Relaxed structures: F-43m TiPtGe(110) on Ama2 Sr2SnS4(100)

3 cells of TiPtGe(110) on 2 of Sr2SnS4(100), with [1-1-2] along [001]; the film is strained by +0.4% and +0.1% in the plane and −0.1% along its normal. The learned potential PET-MAD placed the film on the substrate, for up to three pairs of terminations. DFT then relaxed up to 6 Å on each side of the interface, with the rest of the substrate held and the rest of the film rigid, and the same atoms of each slab alone.

The interface (33 Ge, 33 Pt, 32 S, 8 Sn, 16 Sr and 33 Ti atoms), relaxed in r2SCAN+rVV10:
155
Lattice="4.1895 5.9473 0 -8.4424 5.9473 0 0 0 56" pbc="T T F"
Sr -4.183 11.736 7.189
S 1.395 6.453 7.365
S -5.47 6.173 7.479
S -2.026 7.355 9.022
Sn -4.41 7.521 9.162
S 0.215 1.629 9.306
Sn -2.212 1.814 9.283
S -2.569 4.146 9.255
S -4.806 9.914 9.291
Sr 0.517 4.479 9.434
Sr -5.493 4.103 9.689
S -5.092 6.593 11.296
S 1.192 6.664 11.289
Sr -2.135 6.019 11.725
Sr 0.012 0.019 11.761
S -0.506 3.337 12.321
S -2.632 9.284 12.321
Sr -2.451 2.074 14.271
Sn -5.993 4.462 14.271
Sn 0.323 4.461 14.271
S -3.642 4.895 14.271
S 2.674 4.895 14.271
S -7.079 6.631 14.271
S -0.763 6.631 14.271
Sr -4.577 8.021 14.271
S -0.506 3.337 16.222
S -2.632 9.284 16.222
Sr -2.129 5.944 16.77
Sr 4.187 5.943 16.77
S -5.13 6.594 17.319
S 1.186 6.594 17.319
S 0.185 1.514 19.269
Sn -2.224 1.807 19.269
S -2.607 4.166 19.269
Sr -5.664 4.338 19.269
Sr 0.652 4.338 19.269
S -1.941 7.461 19.269
Sn -4.35 7.754 19.269
S -4.733 10.113 19.269
S 1.241 6.474 21.18
S -5.255 6.585 21.163
Sr -8.292 5.941 21.73
Sr -2.275 6.05 21.955
S -0.174 3.394 22.3
S -3.217 9.19 22.802
S -4.205 4.283 23.452
Sr -5.884 8.485 23.535
Sr 1.593 7.735 23.776
S -7.626 6.467 24.493
S -1.041 6.63 24.571
Sn -0.357 4.197 24.723
Sn -2.236 10.261 24.832
S 1.967 4.844 25.334
Sr -3.233 5.246 25.852
S -4.606 7.679 26.208
S -2.81 2.438 26.54
Ti 1.432 4.755 27.667
Pt -2.215 10.2 27.679
Ge 3.993 5.726 27.834
Pt -0.967 6.122 27.938
Ti -5.885 6.718 27.853
Ge -3 7.794 27.931
Pt 0.583 2.248 28.011
Ge -1.464 3.643 28.044
Ti -0.296 8.571 28.001
Ti -3.694 9.731 29.845
Ge -5.143 4.735 29.898
Ti -2.34 5.695 29.929
Pt -4.435 7.198 29.936
Ti -0.895 1.74 29.958
Pt -3.063 3.227 30.01
Pt 2.611 5.227 29.986
Ge 0.52 6.65 29.957
Ge -6.466 8.742 29.974
Pt 0.515 2.247 32.039
Ti 1.18 4.724 32.039
Ge 4.006 5.713 32.049
Pt -0.932 6.205 32.032
Ti -5.839 6.702 32.025
Ge -3.039 7.702 32.028
Pt -2.342 10.179 32.014
Ge -1.603 3.724 32.056
Ti -0.263 8.677 32.055
Ti -0.913 1.748 34.126
Ge 1.897 2.736 34.126
Pt -3.021 3.234 34.125
Ge -5.127 4.719 34.126
Pt 2.586 5.217 34.125
Ti -2.331 5.713 34.126
Ge 0.48 6.701 34.126
Pt -4.439 7.199 34.125
Ti -3.748 9.677 34.126
Pt 0.491 2.243 36.221
Ge -1.615 3.727 36.222
Ti 1.182 4.721 36.222
Ge 3.992 5.71 36.222
Pt -0.926 6.208 36.221
Ti -5.843 6.704 36.222
Ge -3.033 7.692 36.222
Ti -0.236 8.686 36.222
Pt -2.344 10.173 36.221
Ti -0.913 1.748 38.318
Ge 1.897 2.736 38.318
Pt -3.021 3.234 38.318
Ge -5.127 4.719 38.318
Pt 2.586 5.217 38.318
Ti -2.331 5.713 38.318
Ge 0.48 6.701 38.318
Pt -4.439 7.199 38.318
Ti -3.748 9.677 38.318
Pt 0.491 2.243 40.414
Ge -1.615 3.727 40.414
Ti 1.182 4.721 40.414
Ge 3.992 5.71 40.414
Pt -0.926 6.208 40.414
Ti -5.843 6.704 40.414
Ge -3.033 7.692 40.414
Ti -0.236 8.686 40.414
Pt -2.344 10.173 40.414
Ti -0.913 1.748 42.51
Ge 1.897 2.736 42.51
Pt -3.021 3.234 42.51
Ge -5.127 4.719 42.51
Pt 2.586 5.217 42.51
Ti -2.331 5.713 42.51
Ge 0.48 6.701 42.51
Pt -4.439 7.199 42.51
Ti -3.748 9.677 42.51
Pt 0.498 2.246 44.604
Ge -1.609 3.73 44.59
Ti 1.184 4.725 44.59
Ge 3.999 5.712 44.59
Pt -0.92 6.21 44.604
Ti -5.84 6.707 44.59
Ge -3.026 7.695 44.59
Ti -0.233 8.69 44.59
Pt -2.338 10.175 44.604
Ti -0.926 1.748 46.707
Ge 1.92 2.747 46.663
Pt -3.034 3.234 46.67
Ge -5.105 4.729 46.663
Pt 2.573 5.216 46.67
Ti -2.344 5.713 46.707
Ge 0.502 6.712 46.663
Pt -4.452 7.199 46.67
Ti -3.762 9.678 46.707
Pt 0.477 2.245 48.653
Ti 1.155 4.722 48.727
Pt -0.941 6.21 48.653
Ti -5.869 6.705 48.727
Ti -0.262 8.687 48.727
Pt -2.358 10.175 48.653
Ge -1.598 3.74 48.815
Ge 4.009 5.722 48.815
Ge -3.016 7.704 48.815

The strained slab of F-43m TiPtGe(110) alone (33 Ge, 33 Pt and 33 Ti atoms), relaxed in r2SCAN+rVV10:
99
Lattice="4.1895 5.9473 0 -8.4424 5.9473 0 0 0 34.56" pbc="T T F"
Ge -1.668 3.662 6.785
Ti 1.149 4.664 6.847
Ge 3.94 5.645 6.786
Ti -5.874 6.647 6.847
Ge -3.087 7.627 6.784
Ti -0.268 8.629 6.847
Pt 0.462 2.187 6.945
Pt -0.956 6.151 6.945
Pt -2.373 10.116 6.944
Ti -1.005 1.667 8.882
Ge 1.844 2.669 8.931
Pt -3.126 3.15 8.921
Ge -5.181 4.652 8.931
Pt 2.481 5.132 8.92
Ti -2.423 5.632 8.882
Ge 0.426 6.634 8.931
Pt -4.544 7.114 8.921
Ti -3.84 9.597 8.882
Pt 0.415 2.167 11
Ge -1.692 3.652 10.998
Ti 1.094 4.641 11.005
Ge 3.916 5.635 10.998
Pt -1.003 6.132 11
Ti -5.931 6.623 11.005
Ge -3.109 7.617 10.998
Ti -0.324 8.606 11.005
Pt -2.42 10.097 11
Ti -0.991 1.671 13.09
Ge 1.819 2.66 13.09
Pt -3.099 3.158 13.089
Ge -5.205 4.642 13.09
Pt 2.508 5.14 13.089
Ti -2.409 5.636 13.09
Ge 0.402 6.625 13.09
Pt -4.517 7.123 13.089
Ti -3.826 9.601 13.09
Pt 0.413 2.167 15.185
Ge -1.693 3.651 15.186
Ti 1.104 4.645 15.186
Ge 3.914 5.633 15.186
Pt -1.004 6.132 15.185
Ti -5.921 6.627 15.186
Ge -3.111 7.616 15.186
Ti -0.314 8.61 15.186
Pt -2.422 10.096 15.185
Ti -0.991 1.671 17.282
Ge 1.819 2.66 17.282
Pt -3.099 3.158 17.281
Ge -5.205 4.642 17.282
Pt 2.508 5.14 17.281
Ti -2.409 5.636 17.282
Ge 0.402 6.625 17.282
Pt -4.517 7.123 17.281
Ti -3.826 9.601 17.282
Pt 0.413 2.167 19.377
Ge -1.693 3.651 19.378
Ti 1.104 4.645 19.378
Ge 3.914 5.633 19.378
Pt -1.004 6.132 19.377
Ti -5.921 6.627 19.378
Ge -3.111 7.616 19.378
Ti -0.314 8.61 19.378
Pt -2.422 10.096 19.377
Ti -0.991 1.671 21.474
Ge 1.819 2.66 21.474
Pt -3.099 3.158 21.474
Ge -5.205 4.642 21.474
Pt 2.508 5.14 21.474
Ti -2.409 5.636 21.474
Ge 0.402 6.625 21.474
Pt -4.517 7.123 21.474
Ti -3.826 9.601 21.474
Pt 0.42 2.169 23.568
Ge -1.687 3.654 23.554
Ti 1.106 4.649 23.554
Ge 3.921 5.636 23.554
Pt -0.998 6.134 23.568
Ti -5.918 6.631 23.554
Ge -3.104 7.618 23.554
Ti -0.311 8.613 23.554
Pt -2.416 10.099 23.568
Ge 1.841 2.671 25.627
Pt -3.112 3.157 25.634
Ge -5.183 4.653 25.627
Pt 2.495 5.14 25.634
Ge 0.424 6.635 25.627
Pt -4.53 7.122 25.634
Ti -1.004 1.672 25.671
Ti -2.422 5.636 25.671
Ti -3.84 9.601 25.671
Pt 0.399 2.168 27.617
Pt -1.019 6.133 27.617
Pt -2.436 10.098 27.617
Ti 1.077 4.646 27.69
Ti -5.947 6.628 27.69
Ti -0.34 8.611 27.69
Ge -1.676 3.663 27.779
Ge 3.931 5.646 27.779
Ge -3.094 7.628 27.779
